Relaxed surfaces of MgPd2Na2 (I4/mmm)

Miller indices refer to the conventional cell with roughly a = 3.2 Å, c = 18.4 Å. A slab's termination, or an adsorbate's site, needn't be the most stable one. Unless it was free, the lattice is the bulk crystal's, which may come from another functional.

A (001) slab (1 Mg, 2 Na and 2 Pd atoms), relaxed in RPBE:
5
Lattice="3.1202 0 0 0 3.1202 0 0 0 22.0937" pbc="T T F"
Na 0 0 7.393
Pd 1.56 1.56 9.43
Mg 0 0 11.047
Pd 1.56 1.56 12.664
Na 0 0 14.701

A (001) slab with H added as an adsorbate (1 H, 4 Mg, 8 Na and 8 Pd atoms), relaxed in RPBE with the first 12 atoms held:
21
Lattice="6.2403 0 0 0 6.2403 0 0 0 22.0937" pbc="T T F"
Na 0 0 6.143
Na 3.12 0 6.143
Na 0 3.12 6.143
Na 3.12 3.12 6.143
Pd 1.56 1.56 8.18
Pd 4.68 1.56 8.18
Pd 1.56 4.68 8.18
Pd 4.68 4.68 8.18
Mg 0 0 9.797
Mg 3.12 0 9.797
Mg 0 3.12 9.797
Mg 3.12 3.12 9.797
Pd 4.68 1.56 11.397
Pd 1.56 4.68 11.397
Pd 4.68 4.68 11.414
Pd 1.56 1.56 11.513
H 1.56 1.56 13.288
Na 3.142 3.142 13.475
Na 6.218 3.142 13.475
Na 3.142 6.218 13.475
Na 6.218 6.218 13.475

A (001) slab with H added as an adsorbate (1 H, 4 Mg, 8 Na and 8 Pd atoms), relaxed in RPBE with the first 12 atoms held:
21
Lattice="6.2403 0 0 0 6.2403 0 0 0 22.0937" pbc="T T F"
Na 0 0 6.143
Na 3.12 0 6.143
Na 0 3.12 6.143
Na 3.12 3.12 6.143
Pd 1.56 1.56 8.18
Pd 4.68 1.56 8.18
Pd 1.56 4.68 8.18
Pd 4.68 4.68 8.18
Mg 0 0 9.797
Mg 3.12 0 9.797
Mg 0 3.12 9.797
Mg 3.12 3.12 9.797
Pd 1.56 1.56 11.423
Pd 1.56 4.68 11.35
Pd 4.68 4.68 11.423
Pd 4.68 1.56 11.479
Na 0.064 3.184 13.525
Na 3.056 3.184 13.525
Na 0.064 6.176 13.525
Na 3.056 6.176 13.525
H 1.56 4.68 14.618

A (001) slab with CO added as an adsorbate (1 C, 4 Mg, 8 Na, 1 O and 8 Pd atoms), relaxed in RPBE with the first 12 atoms held:
22
Lattice="6.2403 0 0 0 6.2403 0 0 0 22.0937" pbc="T T F"
Na 0 0 6.143
Na 3.12 0 6.143
Na 0 3.12 6.143
Na 3.12 3.12 6.143
Pd 1.56 1.56 8.18
Pd 4.68 1.56 8.18
Pd 1.56 4.68 8.18
Pd 4.68 4.68 8.18
Mg 0 0 9.797
Mg 3.12 0 9.797
Mg 0 3.12 9.797
Mg 3.12 3.12 9.797
Pd 1.558 1.559 11.408
Pd 4.683 1.552 11.418
Pd 1.553 4.682 11.417
Pd 4.687 4.688 11.422
Na 3.127 3.126 13.441
Na 3.103 0.004 13.462
Na 0.005 3.106 13.46
Na 0 6.24 13.48
C 0.696 0.577 15.984
O 0.904 0.76 17.104
